Relaxed crystal structures

Rb16PbTi15O40 (Cm), relaxed in r2SCAN+U:
{"group": "Cm", "cell": {"a": 14.145, "b": 15.301, "c": 11.418, "beta": 99.78}, "sites": [["Pb", "2a", 0.2049, 0, 0.1345], ["Ti", "2a", 0.7066, 0, 0.1452], ["Ti", "4b", 0.2048, 0.2526, 0.1478], ["Ti", "2a", 0.3031, 0, 0.8451], ["Ti", "2a", 0.7928, 0, 0.849], ["Ti", "4b", 0.291, 0.2486, 0.853], ["Ti", "4b", 0.2044, 0.1244, 0.6475], ["Ti", "4b", 0.2051, 0.3741, 0.6473], ["Ti", "4b", 0.2959, 0.1279, 0.3562], ["Ti", "4b", 0.2943, 0.3761, 0.3535], ["Rb", "2a", 0.0755, 0, 0.4039], ["Rb", "2a", 0.5766, 0, 0.4041], ["Rb", "4b", 0.0754, 0.2485, 0.4032], ["Rb", "2a", 0.4253, 0, 0.5933], ["Rb", "2a", 0.9221, 0, 0.5974], ["Rb", "4b", 0.4238, 0.25, 0.5991], ["Rb", "4b", 0.0656, 0.1284, 0.8907], ["Rb", "4b", 0.074, 0.3756, 0.8977], ["Rb", "4b", 0.4313, 0.128, 0.105], ["Rb", "4b", 0.422, 0.3736, 0.0958], ["O", "2a", 0.0621, 0, 0.09], ["O", "2a", 0.5831, 0, 0.1172], ["O", "4b", 0.0819, 0.2484, 0.1307], ["O", "2a", 0.424, 0, 0.8433], ["O", "2a", 0.9151, 0, 0.8609], ["O", "4b", 0.4145, 0.248, 0.8808], ["O", "4b", 0.081, 0.1247, 0.6246], ["O", "4b", 0.082, 0.3724, 0.6229], ["O", "4b", 0.4191, 0.1278, 0.3834], ["O", "4b", 0.4175, 0.3769, 0.3761], ["O", "2a", 0.2616, 0, 0.3244], ["O", "2a", 0.7561, 0, 0.321], ["O", "4b", 0.2591, 0.2521, 0.3236], ["O", "2a", 0.2404, 0, 0.674], ["O", "2a", 0.7359, 0, 0.6776], ["O", "4b", 0.2406, 0.2488, 0.6791], ["O", "4b", 0.2568, 0.1229, 0.821], ["O", "4b", 0.2581, 0.3745, 0.8203], ["O", "4b", 0.2495, 0.1324, 0.1812], ["O", "4b", 0.2417, 0.3757, 0.1785], ["O", "2a", 0.2933, 0, 1.0066], ["O", "2a", 0.7544, 0, 0.0008], ["O", "4b", 0.2409, 0.2511, -0.0046], ["O", "4b", 0.2479, 0.1262, 0.4996], ["O", "4b", 0.2515, 0.3757, 0.5017]]}

Ti24Ta2O53 (C2), relaxed in r2SCAN+U:
{"group": "I2", "cell": {"a": 13.634, "b": 9.705, "c": 13.603, "beta": 90.29}, "sites": [["Ti", "2a", 0, 0.015, 0], ["Ti", "4c", 0.2289, 0.0177, 0.8475], ["Ti", "4c", 0.1553, 0.0158, 0.2324], ["Ti", "4c", 0.3848, 0.0169, 0.0769], ["Ti", "4c", 0.0763, 0.0179, 0.6158], ["Ti", "4c", 0.4593, 0.0184, 0.6947], ["Ti", "4c", 0.3059, 0.0192, 0.4629], ["Ta", "4c", 0.0676, 0.262, 0.1014], ["Ti", "4c", 0.3087, 0.2685, 0.9613], ["Ti", "4c", 0.8451, 0.2681, 0.2699], ["Ti", "4c", 0.2282, 0.2681, 0.3426], ["Ti", "4c", 0.4615, 0.2681, 0.1921], ["Ti", "4c", 0.6164, 0.2659, 0.424], ["Ti", "2b", 0, 0.2672, 0.5], ["O", "4c", 0.0666, 0.2091, 0.9557], ["O", "2a", 0, 0.8093, 0], ["O", "4c", 0.2336, 0.2254, 0.8447], ["O", "4c", 0.2325, 0.8108, 0.8469], ["O", "4c", 0.1511, 0.2214, 0.227], ["O", "4c", 0.1555, 0.8109, 0.2332], ["O", "4c", 0.3893, 0.2217, 0.0745], ["O", "4c", 0.386, 0.8111, 0.0792], ["O", "4c", 0.0795, 0.2221, 0.6128], ["O", "4c", 0.0769, 0.8129, 0.616], ["O", "4c", 0.4614, 0.2229, 0.6925], ["O", "4c", 0.4674, 0.8165, 0.7044], ["O", "4c", 0.3068, 0.2229, 0.4598], ["O", "4c", 0.2982, 0.8161, 0.4511], ["O", "4c", 0.0768, 0.0553, 0.1151], ["O", "4c", 0.0699, 0.4699, 0.1046], ["O", "4c", 0.3053, 0.0625, 0.9632], ["O", "4c", 0.308, 0.4748, 0.9603], ["O", "4c", 0.8491, 0.0629, 0.2667], ["O", "4c", 0.8446, 0.4752, 0.2695], ["O", "4c", 0.2323, 0.0628, 0.344], ["O", "4c", 0.2304, 0.4723, 0.346], ["O", "4c", 0.459, 0.0618, 0.1942], ["O", "4c", 0.4604, 0.4734, 0.1918], ["O", "4c", 0.6197, 0.059, 0.4208], ["O", "4c", 0.6165, 0.4634, 0.4226], ["O", "2b", 0, 0.0605, 0.5], ["O", "2b", 0, 0.4726, 0.5]]}

Ti25WO53 (C2), relaxed in r2SCAN+U:
{"group": "I2", "cell": {"a": 13.627, "b": 9.666, "c": 13.608, "beta": 90.18}, "sites": [["W", "2a", 0, 0.0235, 0], ["Ti", "4c", 0.232, 0.0202, 0.8455], ["Ti", "4c", 0.1562, 0.0199, 0.234], ["Ti", "4c", 0.3845, 0.017, 0.077], ["Ti", "4c", 0.0762, 0.0171, 0.6155], ["Ti", "4c", 0.4624, 0.0156, 0.6934], ["Ti", "4c", 0.3069, 0.0158, 0.4626], ["Ti", "4c", 0.0678, 0.2665, 0.101], ["Ti", "4c", 0.308, 0.2687, 0.9628], ["Ti", "4c", 0.8477, 0.2678, 0.269], ["Ti", "4c", 0.2287, 0.2688, 0.3414], ["Ti", "4c", 0.4616, 0.2684, 0.1933], ["Ti", "4c", 0.6198, 0.2625, 0.4226], ["Ti", "2b", 0, 0.2677, 0.5], ["O", "4c", 0.0654, 0.2031, 0.9563], ["O", "2a", 0, 0.8184, 0], ["O", "4c", 0.2338, 0.2257, 0.8443], ["O", "4c", 0.2317, 0.8119, 0.8472], ["O", "4c", 0.1514, 0.2205, 0.2274], ["O", "4c", 0.1556, 0.8109, 0.2337], ["O", "4c", 0.3893, 0.2222, 0.0747], ["O", "4c", 0.3856, 0.8111, 0.079], ["O", "4c", 0.0796, 0.2229, 0.6128], ["O", "4c", 0.0769, 0.8127, 0.6165], ["O", "4c", 0.463, 0.223, 0.691], ["O", "4c", 0.4666, 0.815, 0.703], ["O", "4c", 0.3086, 0.2229, 0.4594], ["O", "4c", 0.2996, 0.8147, 0.4526], ["O", "4c", 0.076, 0.0529, 0.1137], ["O", "4c", 0.0691, 0.4677, 0.1034], ["O", "4c", 0.305, 0.0619, 0.9631], ["O", "4c", 0.3079, 0.4752, 0.9605], ["O", "4c", 0.8491, 0.0625, 0.2667], ["O", "4c", 0.8451, 0.4761, 0.2695], ["O", "4c", 0.2333, 0.0613, 0.3446], ["O", "4c", 0.2312, 0.4735, 0.3463], ["O", "4c", 0.4585, 0.0608, 0.1948], ["O", "4c", 0.4605, 0.4747, 0.1925], ["O", "4c", 0.6197, 0.0587, 0.4204], ["O", "4c", 0.6151, 0.466, 0.4233], ["O", "2b", 0, 0.0601, 0.5], ["O", "2b", 0, 0.4735, 0.5]]}

Ti24Nb2O53 (C2), relaxed in r2SCAN+U:
{"group": "I2", "cell": {"a": 13.665, "b": 9.698, "c": 13.637, "beta": 90.23}, "sites": [["Ti", "2a", 0, 0.025, 0], ["Ti", "4c", 0.2288, 0.0196, 0.847], ["Ti", "4c", 0.1496, 0.0242, 0.2307], ["Ti", "4c", 0.3859, 0.0276, 0.0758], ["Ti", "4c", 0.0789, 0.0225, 0.6147], ["Ti", "4c", 0.4609, 0.0152, 0.6933], ["Ti", "4c", 0.3107, 0.0143, 0.4627], ["Ti", "4c", 0.0627, 0.2642, 0.096], ["Ti", "4c", 0.3049, 0.272, 0.9615], ["Ti", "4c", 0.8458, 0.2724, 0.269], ["Nb", "4c", 0.2301, 0.2717, 0.3434], ["Ti", "4c", 0.4664, 0.2716, 0.191], ["Ti", "4c", 0.6138, 0.2698, 0.4219], ["Ti", "2b", 0, 0.2704, 0.5], ["O", "4c", 0.0656, 0.2112, 0.9563], ["O", "2a", 0, 0.8132, 0], ["O", "4c", 0.2329, 0.2291, 0.8447], ["O", "4c", 0.232, 0.8141, 0.8473], ["O", "4c", 0.1519, 0.2259, 0.2303], ["O", "4c", 0.1534, 0.8163, 0.2322], ["O", "4c", 0.3893, 0.227, 0.0748], ["O", "4c", 0.3856, 0.8169, 0.0775], ["O", "4c", 0.079, 0.2264, 0.6124], ["O", "4c", 0.0774, 0.816, 0.6161], ["O", "4c", 0.4619, 0.2266, 0.6924], ["O", "4c", 0.4658, 0.8183, 0.7038], ["O", "4c", 0.3084, 0.2238, 0.4604], ["O", "4c", 0.2992, 0.8168, 0.4528], ["O", "4c", 0.0766, 0.0623, 0.1155], ["O", "4c", 0.0696, 0.4704, 0.1045], ["O", "4c", 0.3055, 0.0663, 0.9628], ["O", "4c", 0.3076, 0.4778, 0.9603], ["O", "4c", 0.8484, 0.0659, 0.2675], ["O", "4c", 0.8447, 0.4782, 0.2699], ["O", "4c", 0.2329, 0.0626, 0.3445], ["O", "4c", 0.2312, 0.4798, 0.3466], ["O", "4c", 0.4594, 0.0659, 0.1941], ["O", "4c", 0.4614, 0.478, 0.1915], ["O", "4c", 0.6189, 0.0607, 0.4202], ["O", "4c", 0.6165, 0.4673, 0.4225], ["O", "2b", 0, 0.0653, 0.5], ["O", "2b", 0, 0.4787, 0.5]]}

Ti22Ta2O49 (Pmm2), relaxed in r2SCAN+U:
{"group": "Pmm2", "cell": {"a": 7.592, "b": 11.353, "c": 9.687}, "sites": [["Ti", "1a", 0, 0, 0.005], ["Ta", "1c", 0.5, 0, -0.0048], ["Ti", "2g", 0, 0.3327, 0.007], ["Ti", "2h", 0.5, 0.3328, 0.991], ["Ti", "2g", 0, 0.1402, 0.2409], ["Ti", "1b", 0, 0.5, 0.2462], ["Ti", "2h", 0.5, 0.167, 0.2561], ["Ta", "1d", 0.5, 0.5, 0.2505], ["Ti", "4i", 0.2468, 0.1679, 0.4936], ["Ti", "2f", 0.2442, 0.5, 0.5061], ["Ti", "2e", 0.2443, 0, 0.74], ["Ti", "4i", 0.2451, 0.3306, 0.7495], ["O", "2e", 0.1419, 0, 0.188], ["O", "1a", 0, 0, 0.7902], ["O", "1c", 0.5, 0, 0.2083], ["O", "1c", 0.5, 0, 0.7864], ["O", "2g", 0, 0.3334, 0.203], ["O", "2g", 0, 0.3343, 0.7917], ["O", "2h", 0.5, 0.3346, 0.2014], ["O", "2h", 0.5, 0.3312, 0.792], ["O", "2g", 0, 0.166, 0.0397], ["O", "2g", 0, 0.1515, 0.4491], ["O", "1b", 0, 0.5, 0.0418], ["O", "1b", 0, 0.5, 0.4563], ["O", "2h", 0.5, 0.1667, 0.0431], ["O", "2h", 0.5, 0.1661, 0.4569], ["O", "1d", 0.5, 0.5, 0.0387], ["O", "1d", 0.5, 0.5, 0.4573], ["O", "4i", 0.2538, 0.1819, 0.2958], ["O", "4i", 0.2466, 0.1672, 0.7032], ["O", "2f", 0.2492, 0.5, 0.2942], ["O", "2f", 0.2514, 0.5, 0.7056], ["O", "2e", 0.2557, 0, 0.5379], ["O", "2e", 0.253, 0, 0.943], ["O", "4i", 0.2443, 0.3335, 0.5429], ["O", "4i", 0.2498, 0.3325, 0.9549]]}

Ti22Ta2O49 (Pmm2), relaxed in r2SCANh:
{"group": "Pmm2", "cell": {"a": 7.56, "b": 11.307, "c": 9.632}, "sites": [["Ti", "1a", 0, 0, 0.005], ["Ta", "1c", 0.5, 0, 0.9954], ["Ti", "2g", 0, 0.3327, 0.0079], ["Ti", "2h", 0.5, 0.3328, 0.9909], ["Ti", "2g", 0, 0.1398, 0.241], ["Ti", "1b", 0, 0.5, 0.2466], ["Ti", "2h", 0.5, 0.167, 0.2566], ["Ta", "1d", 0.5, 0.5, 0.251], ["Ti", "4i", 0.2467, 0.168, 0.4936], ["Ti", "2f", 0.244, 0.5, 0.5071], ["Ti", "2e", 0.2443, 0, 0.7399], ["Ti", "4i", 0.2448, 0.3303, 0.7499], ["O", "2e", 0.1418, 0, 0.1884], ["O", "1a", 0, 0, 0.7898], ["O", "1c", 0.5, 0, 0.2091], ["O", "1c", 0.5, 0, 0.786], ["O", "2g", 0, 0.3335, 0.2036], ["O", "2g", 0, 0.3343, 0.7915], ["O", "2h", 0.5, 0.3344, 0.2018], ["O", "2h", 0.5, 0.3311, 0.7922], ["O", "2g", 0, 0.166, 0.0399], ["O", "2g", 0, 0.1516, 0.4496], ["O", "1b", 0, 0.5, 0.0419], ["O", "1b", 0, 0.5, 0.4573], ["O", "2h", 0.5, 0.167, 0.0433], ["O", "2h", 0.5, 0.166, 0.4575], ["O", "1d", 0.5, 0.5, 0.0386], ["O", "1d", 0.5, 0.5, 0.4584], ["O", "4i", 0.2538, 0.1818, 0.2958], ["O", "4i", 0.2466, 0.1673, 0.7038], ["O", "2f", 0.2487, 0.5, 0.2947], ["O", "2f", 0.2514, 0.5, 0.7062], ["O", "2e", 0.2555, 0, 0.5379], ["O", "2e", 0.2525, 0, 0.9431], ["O", "4i", 0.2443, 0.3334, 0.5429], ["O", "4i", 0.2496, 0.3325, 0.9555]]}

Ti22Ta2O49 (Pm), relaxed in r2SCAN+U:
{"group": "Pm", "cell": {"a": 11.324, "b": 7.576, "c": 9.704, "beta": 89.93}, "sites": [["Ta", "1a", -0.0024, 0, 1.001], ["Ti", "1b", -0.0003, 0.5, 1.0007], ["Ti", "1a", 0.3377, 0, 0.0004], ["Ti", "1a", 0.6638, 0, 0.0044], ["Ti", "1b", 0.3344, 0.5, 0.9989], ["Ti", "1b", 0.6666, 0.5, 0.9989], ["Ta", "1a", 0.1502, 0, 0.247], ["Ti", "1a", 0.8567, 0, 0.2493], ["Ti", "1a", 0.5041, 0, 0.2519], ["Ti", "1b", 0.1676, 0.5, 0.2498], ["Ti", "1b", 0.8325, 0.5, 0.2507], ["Ti", "1b", 0.5001, 0.5, 0.249], ["Ti", "2c", 0.1678, 0.254, 0.5023], ["Ti", "2c", 0.8307, 0.2506, 0.495], ["Ti", "2c", 0.5001, 0.2501, 0.4987], ["Ti", "2c", -0.0023, 0.2543, 0.7421], ["Ti", "2c", 0.3342, 0.2494, 0.7505], ["Ti", "2c", 0.6667, 0.2484, 0.7511], ["O", "2c", 0.0025, 0.1432, 0.1895], ["O", "1a", -0.0017, 0, 0.7925], ["O", "1b", 0.0006, 0.5, 0.2092], ["O", "1b", -0.0007, 0.5, 0.788], ["O", "1a", 0.328, 0, 0.2027], ["O", "1a", 0.6666, 0, 0.2058], ["O", "1a", 0.3361, 0, 0.7936], ["O", "1a", 0.664, 0, 0.795], ["O", "1b", 0.3349, 0.5, 0.202], ["O", "1b", 0.6647, 0.5, 0.2027], ["O", "1b", 0.3308, 0.5, 0.7931], ["O", "1b", 0.6688, 0.5, 0.794], ["O", "1a", 0.168, 0, 0.0357], ["O", "1a", 0.8315, 0, 0.0427], ["O", "1a", 0.1516, 0, 0.4526], ["O", "1a", 0.8507, 0, 0.4501], ["O", "1a", 0.4996, 0, 0.0448], ["O", "1a", 0.4999, 0, 0.455], ["O", "1b", 0.1657, 0.5, 0.0453], ["O", "1b", 0.8346, 0.5, 0.045], ["O", "1b", 0.1666, 0.5, 0.4589], ["O", "1b", 0.8332, 0.5, 0.4572], ["O", "1b", 0.5001, 0.5, 0.0407], ["O", "1b", 0.5006, 0.5, 0.4553], ["O", "2c", 0.1842, 0.2536, 0.2991], ["O", "2c", 0.8179, 0.2523, 0.2968], ["O", "2c", 0.167, 0.2468, 0.7047], ["O", "2c", 0.832, 0.2466, 0.7038], ["O", "2c", 0.4985, 0.2503, 0.294], ["O", "2c", 0.5002, 0.2542, 0.7055], ["O", "2c", -0.0002, 0.2585, 0.5398], ["O", "2c", -0.0007, 0.2551, 0.9446], ["O", "2c", 0.3339, 0.245, 0.5446], ["O", "2c", 0.6661, 0.2435, 0.5434], ["O", "2c", 0.3339, 0.2498, 0.9554], ["O", "2c", 0.6669, 0.2493, 0.9562]]}

Ti18Ta2O41 (C2), relaxed in r2SCAN+U:
{"group": "I2", "cell": {"a": 7.524, "b": 9.733, "c": 19.309, "beta": 101.24}, "sites": [["Ti", "2a", 0, 0.997, 0], ["Ti", "2b", 0, 0.4992, 0.5], ["Ti", "4c", 0.0988, -0.0015, 0.1979], ["Ti", "4c", 0.5995, -0.0012, 0.1991], ["Ti", "4c", 0.1977, -0.0019, 0.3974], ["Ti", "4c", 0.7, -0.0019, 0.3982], ["Ta", "4c", 0.2219, 0.2436, 0], ["Ti", "4c", 0.3512, 0.249, 0.2014], ["Ti", "4c", 0.8499, 0.2491, 0.2014], ["Ti", "4c", 0.4499, 0.2465, 0.3999], ["Ti", "4c", 0.9504, 0.2493, 0.4007], ["O", "4c", 0.0289, 0.1911, 0.0576], ["O", "2a", 0, 0.7909, 0], ["O", "2b", 0, 0.6998, 0.5], ["O", "2b", 0, 0.2925, 0.5], ["O", "4c", 0.101, 0.2062, 0.2028], ["O", "4c", 0.0998, 0.7927, 0.2003], ["O", "4c", 0.603, 0.2015, 0.2057], ["O", "4c", 0.6, 0.7936, 0.1991], ["O", "4c", 0.1993, 0.2027, 0.3997], ["O", "4c", 0.1728, 0.7967, 0.3985], ["O", "4c", 0.7004, 0.2026, 0.3999], ["O", "4c", 0.7256, 0.7963, 0.3984], ["O", "4c", 0.2492, 0.0374, -0.0001], ["O", "4c", 0.2258, 0.4496, -0.0001], ["O", "4c", 0.3476, 0.0437, 0.197], ["O", "4c", 0.3517, 0.4555, 0.2011], ["O", "4c", 0.8491, 0.0437, 0.1968], ["O", "4c", 0.8495, 0.4547, 0.2009], ["O", "4c", 0.4481, 0.0391, 0.3962], ["O", "4c", 0.4496, 0.4443, 0.3996], ["O", "4c", 0.9519, 0.0435, 0.4039], ["O", "4c", 0.9506, 0.4543, 0.4006]]}
